Relaxed crystal structures

Co2Ge3 (C2/c), relaxed in r2SCAN:
{"group": "C2/c", "cell": {"a": 10.646, "b": 5.029, "c": 6.586, "beta": 123.82}, "sites": [["Co", "8f", 0.0666, 0.2391, 0.4964], ["Ge", "4e", 0, 0.6183, 0.25], ["Ge", "8f", 0.1856, 0.1031, 0.2807]]}

TiCo6Ge6 (P6/mmm), relaxed in r2SCAN:
{"group": "P6/mmm", "cell": {"a": 4.973, "c": 7.639}, "sites": [["Ti", "1a", 0, 0, 0], ["Co", "6i", 0.5, 0, 0.2489], ["Ge", "2c", "1/3", "2/3", 0], ["Ge", "2d", "1/3", "2/3", 0.5], ["Ge", "2e", 0, 0, 0.335]]}

NpCo2Ge2 (I4/mmm), relaxed in r2SCAN:
{"group": "I4/mmm", "cell": {"a": 4.082, "c": 9.753}, "sites": [["Np", "2a", 0, 0, 0], ["Co", "4d", 0, 0.5, 0.25], ["Ge", "4e", 0, 0, 0.3682]]}

Y2Co3Ge5 (Ibam), relaxed in r2SCAN:
{"group": "Ibam", "cell": {"a": 9.609, "b": 11.604, "c": 5.775}, "sites": [["Y", "8j", 0.2345, 0.3639, 0], ["Co", "4a", 0, 0, 0.25], ["Co", "8j", 0.1056, 0.639, 0], ["Ge", "4b", 0.5, 0, 0.25], ["Ge", "8g", 0, 0.2282, 0.25], ["Ge", "8j", 0.1632, 0.0948, 0]]}

UCoGe (Pnma), relaxed in r2SCAN:
{"group": "Pnma", "cell": {"a": 6.91, "b": 4.267, "c": 7.179}, "sites": [["U", "4c", 0.0085, 0.25, 0.2175], ["Co", "4c", 0.281, 0.25, 0.9208], ["Ge", "4c", 0.2014, 0.25, 0.5879]]}

UCo6Ge6 (P6/mmm), relaxed in r2SCAN:
{"group": "P6/mmm", "cell": {"a": 5.069, "c": 7.808}, "sites": [["U", "1a", 0, 0, 0], ["Co", "6i", 0.5, 0, 0.2521], ["Ge", "2c", "1/3", "2/3", 0], ["Ge", "2d", "1/3", "2/3", 0.5], ["Ge", "2e", 0, 0, 0.3469]]}

YCoGe (P4/nmm), no spin, relaxed in r2SCAN:
{"group": "P4/nmm", "origin": 2, "cell": {"a": 4.008, "c": 6.721}, "sites": [["Y", "2c", 0.25, 0.25, 0.3099], ["Co", "2a", 0.75, 0.25, 0], ["Ge", "2c", 0.25, 0.25, 0.7978]]}

ThCoGe (P4/nmm), no spin, relaxed in r2SCAN:
{"group": "P4/nmm", "origin": 2, "cell": {"a": 4.2, "c": 6.702}, "sites": [["Th", "2c", 0.25, 0.25, 0.3033], ["Co", "2a", 0.75, 0.25, 0], ["Ge", "2c", 0.25, 0.25, 0.8054]]}
